Relaxed structures from a DFT study of interstitial H near the interface of Si3N4 on the polar faces of GaN

They can include metastable forms and reference structures, such as a clean host or a free molecule. Learned potentials proposed many of the starting structures, and made any amorphous part.

A periodic cell (Ga150H43N292Si100, net moment 1 μB), relaxed in HSE06:
585
Lattice="11.0371 11.4701 0 -11.9201 11.4701 0 -0.2932 -0.2245 23.9293" pbc="T T T"
H 7.241 10.297 0.024
N -1.761 12.719 0.389
N 9.717 12.702 0.444
N 0.043 6.611 0.493
N -0.415 18.1 0.538
N -2.297 4.406 0.682
N -0.957 9.629 0.708
N -2.738 15.877 0.677
N 0.762 3.565 0.829
N 2.18 8.842 0.781
N -7.182 11.086 0.773
N 4.299 11.087 0.775
N 1.245 11.92 0.802
N -4.93 13.433 0.818
N 6.548 13.433 0.818
N -8.082 14.183 0.835
N 3.392 14.183 0.835
N 0.313 15.034 0.825
N 5.68 16.443 0.763
N -5.79 16.451 0.761
N 1.716 20.327 0.839
N -1.387 21.106 0.792
N 3.055 5.773 0.884
N -3.228 7.34 0.86
N -6.234 8.071 0.899
N 5.264 8.077 0.901
N -4.122 10.383 0.933
N -10.239 11.902 0.86
N 2.606 17.242 0.887
N -3.617 18.828 0.929
N 7.413 10.401 1.011
Ga -1.379 7.79 1.196
Ga -2.311 10.988 1.154
Ga -3.185 13.974 1.247
Ga 0.857 10.183 1.277
Ga 9.227 10.972 1.32
Ga -0.047 13.144 1.339
Ga 8.294 13.969 1.252
Ga 0.4 1.681 1.36
Ga -0.529 4.872 1.413
Ga 4.751 6.26 1.418
Ga 1.776 7.028 1.351
Ga 2.925 12.37 1.448
Ga -6.231 14.644 1.409
Ga 5.242 14.638 1.41
Ga -0.971 16.344 1.411
Ga 4.303 17.725 1.419
Ga 1.334 18.498 1.369
Ga -1.788 19.31 1.352
Ga 0.393 21.652 1.396
Ga 2.581 4.08 1.466
Ga -3.644 5.554 1.456
Ga -4.493 8.608 1.549
Ga -7.571 9.338 1.495
Ga 3.911 9.335 1.49
Ga -5.399 11.741 1.457
Ga 6.083 11.738 1.45
Ga -8.548 12.371 1.452
Ga 2.133 15.548 1.465
Ga -4.076 17.032 1.455
Ga 6.997 8.614 1.564
N -1.394 7.76 3.146
N -2.324 10.997 3.12
N 0.352 1.74 3.338
N -0.51 4.824 3.336
N 1.683 7.092 3.343
N 0.829 10.121 3.254
N 9.215 10.937 3.3
N -0.092 13.202 3.323
N -3.125 13.984 3.268
N 8.352 13.974 3.271
N -0.954 16.3 3.334
N -1.817 19.315 3.314
N 2.567 4 3.409
N -3.61 5.548 3.377
N 4.811 6.316 3.388
N -7.57 9.363 3.414
N 3.896 9.36 3.411
N -5.39 11.663 3.407
N 6.083 11.663 3.404
N -8.446 12.417 3.404
N 3.018 12.411 3.401
N -6.269 14.732 3.37
N 5.204 14.727 3.371
N 2.121 15.466 3.408
N -4.048 17.021 3.377
N 4.371 17.786 3.389
N 1.246 18.559 3.355
N 0.37 21.591 3.368
N -4.47 8.613 3.453
N 6.997 8.612 3.467
Ga -1.012 9.627 3.571
Ga 0.8 3.507 3.998
Ga -2.27 4.268 3.978
Ga 3.016 5.809 3.977
Ga -0.068 6.61 3.989
Ga -3.111 7.34 3.998
Ga 2.094 8.868 4.009
Ga -4.004 10.429 3.987
Ga 7.451 10.427 4.009
Ga -10.24 11.921 3.984
Ga 1.22 11.896 3.971
Ga -1.838 12.688 3.959
Ga 9.647 12.707 3.992
Ga -4.908 13.466 3.954
Ga 6.566 13.464 3.956
Ga -8.021 14.204 4.028
Ga 3.45 14.197 4.026
Ga 0.354 14.969 3.994
Ga -2.711 15.74 3.98
Ga -5.821 16.5 4.021
Ga 5.657 16.497 4.02
Ga 2.578 17.273 3.979
Ga -0.496 18.068 4.017
Ga -3.573 18.804 4.018
Ga 1.679 20.329 4.024
Ga -1.393 21.115 3.978
Ga -6.246 8.083 4.056
Ga 5.221 8.084 4.057
Ga -7.137 11.156 4.057
Ga 4.333 11.154 4.054
H -0.959 9.675 5.383
N -2.265 4.275 5.932
N 3.014 5.81 5.947
N -1.833 12.677 5.944
N -4.913 13.456 5.93
N 6.564 13.456 5.93
N -2.706 15.745 5.933
N 2.579 17.272 5.947
N -1.393 21.114 5.938
N -1.388 1.222 5.957
N 0.808 3.51 5.954
N -0.078 6.592 5.952
N -3.119 7.346 5.952
N -6.242 8.096 5.992
N 5.226 8.093 5.992
N -9.347 8.872 5.972
N 2.123 8.885 5.97
N -4.009 10.419 5.955
N 7.452 10.412 5.961
N -7.137 11.157 6.001
N 4.34 11.158 6
N -10.234 11.926 5.959
N 1.246 11.913 5.96
N -8.02 14.213 5.979
N 3.459 14.212 5.977
N 0.363 14.969 5.953
N -5.808 16.502 5.963
N 5.673 16.502 5.962
N -0.509 18.048 5.964
N -3.578 18.812 5.959
N -0.927 9.659 6.425
Ga 0.378 1.73 6.622
Ga -2.717 2.492 6.584
Ga 2.575 4.025 6.598
Ga -0.498 4.788 6.587
Ga -3.596 5.552 6.562
Ga 4.779 6.298 6.599
Ga 1.703 7.091 6.594
Ga -4.463 8.627 6.577
Ga 7.003 8.623 6.577
Ga -7.582 9.368 6.613
Ga 3.898 9.367 6.612
Ga -10.67 10.149 6.618
Ga 9.215 10.91 6.61
Ga -5.363 11.677 6.596
Ga 6.117 11.678 6.599
Ga -8.476 12.434 6.621
Ga 3.006 12.439 6.622
Ga -0.066 13.188 6.623
Ga -3.156 13.964 6.58
Ga -6.247 14.712 6.591
Ga 5.231 14.713 6.591
Ga 2.132 15.49 6.598
Ga -0.941 16.254 6.591
Ga -4.038 17.022 6.565
Ga 4.342 17.77 6.598
Ga 1.27 18.552 6.593
Ga -1.818 19.344 6.602
Ga -1.388 7.817 6.703
Ga 0.891 10.174 6.745
Ga -2.311 10.96 6.72
N -2.721 2.497 8.538
N -0.485 4.788 8.543
N -3.601 5.564 8.503
N -6.691 6.287 8.546
N 4.788 6.287 8.548
N 1.714 7.09 8.542
N -4.478 8.628 8.527
N 6.998 8.625 8.522
N -3.159 13.968 8.538
N -6.253 14.705 8.544
N 5.225 14.706 8.543
N -0.929 16.258 8.544
N -4.041 17.035 8.503
N 1.274 18.556 8.536
N 0.387 1.725 8.595
N 2.577 4.018 8.558
N -1.377 7.869 8.637
N -7.586 9.354 8.553
N 3.895 9.353 8.555
N -10.663 10.145 8.59
N 9.213 10.907 8.571
N -5.376 11.662 8.562
N 6.105 11.663 8.562
N -8.476 12.435 8.576
N 3.005 12.438 8.582
N -0.053 13.192 8.605
N 2.135 15.487 8.558
N -1.812 19.371 8.552
N 0.853 10.157 8.69
N -2.29 10.931 8.661
Ga -2.273 4.3 9.13
Ga -6.244 8.08 9.142
Ga 5.237 8.079 9.144
Ga -2.717 15.771 9.13
Ga -0.496 18.069 9.14
Ga -3.586 18.823 9.123
Ga -1.394 1.227 9.193
Ga 0.834 3.51 9.239
Ga -5.352 5.014 9.158
Ga 3.014 5.798 9.201
Ga -0.044 6.583 9.175
Ga -3.16 7.343 9.157
Ga -9.346 8.857 9.22
Ga -4.055 10.396 9.227
Ga 7.443 10.396 9.189
Ga -7.163 11.14 9.178
Ga 4.318 11.139 9.18
Ga -1.833 12.716 9.233
Ga -4.926 13.447 9.188
Ga 6.551 13.448 9.188
Ga -8.023 14.218 9.214
Ga 3.458 14.222 9.217
Ga 0.392 14.983 9.242
Ga -5.793 16.485 9.158
Ga 2.571 17.269 9.199
Ga 2.153 8.846 9.263
Ga -0.931 9.678 9.306
Ga -10.216 11.909 9.279
Ga 1.276 11.929 9.328
Ga -1.375 21.147 9.283
N -3.575 18.844 11.038
N -1.416 1.24 11.134
N -2.279 4.338 11.056
N -5.337 4.981 11.11
N 3.009 5.797 11.148
N -0.05 6.624 11.088
N -3.144 7.371 11.065
N -6.233 8.043 11.08
N 5.248 8.043 11.082
N -7.199 11.088 11.116
N 4.28 11.088 11.119
N -2.721 15.808 11.056
N -5.776 16.45 11.11
N 2.565 17.272 11.145
N -0.501 18.102 11.06
N 0.83 3.523 11.237
N -9.334 8.829 11.178
N 2.156 8.821 11.211
N -4.058 10.39 11.189
N 7.431 10.39 11.159
N -1.853 12.721 11.167
N -4.927 13.429 11.158
N 6.552 13.429 11.156
N -8.023 14.222 11.169
N 3.457 14.226 11.174
N 0.389 15 11.24
N -0.924 9.74 11.342
N -10.205 11.892 11.258
N 1.282 11.907 11.303
N -1.367 21.209 11.317
Ga -2.704 2.561 11.699
Ga -0.517 4.856 11.666
Ga -3.609 5.614 11.729
Ga -6.68 6.247 11.709
Ga 4.801 6.246 11.709
Ga -1.387 7.89 11.743
Ga -4.487 8.582 11.725
Ga 7.001 8.582 11.708
Ga -7.549 9.276 11.749
Ga -5.45 11.629 11.728
Ga 6.038 11.624 11.717
Ga -3.151 14.037 11.71
Ga -0.96 16.336 11.656
Ga -4.047 17.09 11.719
Ga -1.829 19.364 11.734
Ga 0.353 1.707 11.844
Ga 1.683 7.041 11.84
Ga 3.94 9.277 11.766
Ga -6.255 14.683 11.774
Ga 5.227 14.686 11.777
Ga 1.233 18.52 11.817
Ga 2.607 4.046 11.922
Ga -2.351 11 11.876
Ga 9.128 10.998 11.863
Ga -8.434 12.428 11.86
Ga 3.061 12.435 11.875
Ga -0.087 13.192 11.875
Ga 2.165 15.524 11.924
Ga -10.551 10.101 12.005
Ga 0.932 10.1 12.022
H 0.212 1.515 13.388
H -8.192 12.577 13.443
H -0.235 13.008 13.416
H 3.35 12.599 13.461
N -2.531 2.945 13.551
N -0.682 5.188 13.597
N -3.396 5.761 13.643
N -6.463 6.088 13.604
N 5.018 6.088 13.605
N -1.487 7.803 13.639
N -4.499 8.266 13.609
N 6.983 8.27 13.597
N -5.815 11.485 13.561
N 5.669 11.469 13.55
N -2.982 14.422 13.56
N -1.124 16.664 13.59
N -3.835 17.241 13.634
N -1.926 19.281 13.631
N -7.422 8.669 13.744
N 0.956 18.596 13.741
N 2.95 4.271 13.8
N 1.399 7.122 13.756
N 4.061 8.668 13.754
N 2.509 15.741 13.802
N -2.896 11.47 13.949
N 8.585 11.464 13.939
N -6.344 14.594 13.874
N 5.138 14.596 13.871
H -0.017 4.524 14.021
N -9.914 9.809 13.96
N 1.573 9.808 13.968
H -0.457 16.002 14.013
Si -2.323 4.563 14.086
H -7.215 9.602 14.128
H 4.269 9.598 14.142
H -5.374 14.848 14.09
H 6.106 14.847 14.095
Si -2.765 16.041 14.086
Si -3.081 7.403 14.158
Si -5.987 7.595 14.2
Si 5.497 7.596 14.198
Si -3.52 18.88 14.152
Si -0.222 6.826 14.271
Si -0.662 18.301 14.266
Si -7.368 16.107 14.361
Si 4.113 16.106 14.361
H 0.458 2.647 14.466
Si 2.384 8.33 14.491
H -2.157 10.975 14.497
H 9.324 10.97 14.488
H 0.014 14.129 14.467
Si 1.94 19.803 14.483
Si -4.519 11.181 14.63
Si 6.961 11.176 14.623
Si -6.309 12.808 14.595
Si 5.158 12.797 14.576
Si -3.079 13.186 14.722
Si 8.398 13.181 14.714
N 0.559 3.389 15.161
N 0.118 14.869 15.163
Si 2.18 3.904 15.272
Si -10.579 10.592 15.255
Si 0.904 10.594 15.258
N -4.658 12.844 15.297
N 6.817 12.84 15.282
Si 1.739 15.379 15.275
N -10.393 12.268 15.509
N 1.088 12.271 15.508
N -0.798 10.646 15.676
N -1.243 22.113 15.678
N -2.271 4.313 15.751
N -8.549 14.206 15.847
N 2.93 14.209 15.848
N -2.71 15.795 15.751
N -1.373 1.829 15.907
N -5.788 7.641 15.909
N 5.696 7.64 15.909
N -3.012 7.848 15.862
N -4.891 10.17 15.929
N 6.59 10.17 15.928
N -7.258 11.934 15.908
N 4.219 11.93 15.903
N -1.811 13.307 15.91
N -3.451 19.323 15.858
N -0.393 6.776 16.017
N -0.831 18.252 16.015
N -7.218 16.296 16.091
N 4.263 16.297 16.091
Si -0.86 3.451 16.174
N -8.673 8.038 16.172
N 2.807 8.036 16.178
Si -1.3 14.93 16.176
Si -0.094 0.799 16.281
Si -0.532 12.273 16.279
Si -8.894 12.643 16.279
Si 2.586 12.647 16.28
H -2.429 5.101 16.363
N 1.951 5.247 16.403
Si -4.443 8.582 16.437
Si 7.038 8.584 16.439
H -2.866 16.581 16.365
N 1.51 16.723 16.406
Si -1.673 7.576 16.899
Si -7.102 7.926 16.903
Si 4.38 7.924 16.904
N -10.189 10.023 16.894
N 1.292 10.025 16.897
Si -6.205 10.863 16.92
Si 5.275 10.863 16.918
Si -2.114 19.049 16.898
Si -7.385 14.805 16.984
Si 4.095 14.807 16.984
H -5.505 13.516 17.067
H 5.97 13.511 17.062
Si 3.445 5.388 17.205
Si 0.493 5.742 17.153
Si 3.006 16.861 17.205
Si 0.053 17.219 17.156
Si -0.361 10.195 17.296
Si -0.803 21.664 17.298
N -7.233 9.575 17.524
N 4.249 9.574 17.523
N -0.407 4.206 17.614
Si -8.966 9.161 17.598
Si 2.515 9.161 17.598
N -0.849 15.684 17.616
N -6.231 13.821 17.719
N 5.247 13.818 17.717
H -4.664 6.045 17.842
H -5.108 17.52 17.845
N -1.173 8.91 17.933
N -9.326 12.818 17.924
N 2.151 12.825 17.924
N -1.616 20.381 17.936
N -0.14 0.31 18.002
N -0.58 11.782 17.999
N -2.075 6.424 18.091
N 4.067 6.692 18.102
N -2.518 17.9 18.091
N 3.623 18.166 18.102
N 3.5 3.997 18.203
N -4.394 8.765 18.15
N 7.085 8.766 18.153
N -5.075 11.588 18.173
N 6.404 11.587 18.174
N 3.063 15.471 18.204
H -9.877 12.08 18.333
H 1.607 12.085 18.337
N 0.608 6.742 18.581
N 0.163 18.217 18.587
H -3.178 13.617 18.667
H 8.296 13.611 18.687
Si -3.546 5.987 18.798
Si -3.988 17.462 18.8
Si -4.109 10.358 18.873
Si 7.369 10.359 18.877
Si -9.239 14.19 18.936
Si 2.238 14.198 18.937
Si -1.414 3.886 19.05
N -1.825 2.205 19.119
N -2.268 13.679 19.111
Si -1.855 15.361 19.052
Si -6.018 12.745 19.152
Si 5.46 12.745 19.151
N -3.119 4.424 19.343
N -9.366 8.844 19.331
N 2.113 8.843 19.33
N -3.561 15.897 19.342
Si -1.11 0.682 19.418
Si -0.903 6.508 19.371
Si -1.553 12.155 19.409
Si -1.35 17.983 19.376
N -2.498 10.671 19.489
N 8.979 10.671 19.495
Si -1.367 9.296 19.633
Si -1.811 20.766 19.635
Si -4.973 8.123 19.715
Si 6.504 8.123 19.717
Si 4.281 6.272 19.821
Si 3.837 17.745 19.822
Si 1.61 7.259 19.926
Si 1.164 18.735 19.935
N 1.31 3.02 19.962
N -6.938 11.397 19.951
N 4.539 11.398 19.952
N 0.867 14.504 19.962
N -0.539 4.973 20.071
N -8.092 13.754 20.114
N 3.382 13.756 20.115
N -0.985 16.449 20.076
N -3.977 6.858 20.245
N -6.49 16.369 20.177
N 4.988 16.371 20.178
N -4.42 18.329 20.249
N 2.57 5.853 20.261
N -1.574 7.77 20.31
N -6.579 7.923 20.268
N 4.897 7.922 20.268
N -4.836 9.752 20.311
N 6.641 9.752 20.315
N 2.125 17.331 20.269
N -2.023 19.244 20.317
Si -4.367 4.044 20.439
N -5.517 13.947 20.364
N 5.959 13.948 20.362
Si -4.808 15.515 20.437
N -9.776 11.785 20.501
N 1.701 11.788 20.5
Si 1.137 4.648 20.599
N -0.024 9.888 20.585
Si -9.757 10.06 20.572
Si 1.721 10.061 20.571
Si 0.69 16.13 20.61
N -0.465 21.359 20.582
Si -6.692 9.737 20.795
Si 4.785 9.738 20.798
Si -8.143 12.195 20.798
Si 3.334 12.197 20.798
Si -7.019 14.829 20.756
Si 4.457 14.83 20.756
Si 0.695 13.074 21.043
N -0.485 0.932 21.136
Si 1.136 1.595 21.05
H -0.38 10.705 21.095
N -0.926 12.411 21.121
H -0.822 22.171 21.099
Si -2.779 7.371 21.457
N 0.704 7.352 21.531
H 0.157 8.211 21.486
Si -3.227 18.844 21.468
N 0.255 18.834 21.546
H -0.29 19.693 21.494
N -8.334 9.884 21.664
N 3.142 9.885 21.664
Si -4.206 10.096 21.905
Si 7.263 10.091 21.913
N -3.547 11.756 22.128
N -4.116 4.298 22.176
N 7.93 11.747 22.15
N -4.557 15.773 22.173
N 0.787 4.813 22.304
N -1.929 6.02 22.347
N -3.265 8.746 22.302
N 8.2 8.742 22.321
N 0.337 16.305 22.319
N -5.944 10.147 22.392
N 5.531 10.146 22.398
N -7.402 15.097 22.412
N 4.075 15.097 22.412
N -2.375 17.5 22.359
Si -1.67 1.254 22.504
N 1.678 2.292 22.536
N -1.356 3.029 22.523
H -4.352 12.297 22.459
H 7.127 12.291 22.482
N -7.843 12.404 22.472
N 3.632 12.405 22.473
Si -2.112 12.747 22.473
N 1.235 13.778 22.527
N -1.797 14.518 22.5
H -5.989 6.111 22.566
H 5.484 6.113 22.563
Si -0.156 6.215 22.613
Si -0.609 17.706 22.641
Si -2.509 4.392 22.836
Si -2.95 15.871 22.831
Si -6.135 16.187 22.939
Si 5.342 16.183 22.941
Si 0.383 3.345 23.036
Si -7.426 10.824 22.952
Si 4.053 10.825 22.953
Si -8.492 13.87 23.044
Si 2.982 13.872 23.042
Si -0.063 14.826 23.032
H -1.315 9.387 23.617
H 1.98 8.583 23.694
H 1.479 20.104 23.748
H -1.75 20.866 23.702
H -3.638 7.257 23.786
H -6.491 7.894 23.811
H 5.012 7.906 23.813
H -3.96 18.763 23.849
H -4.735 10.037 23.909
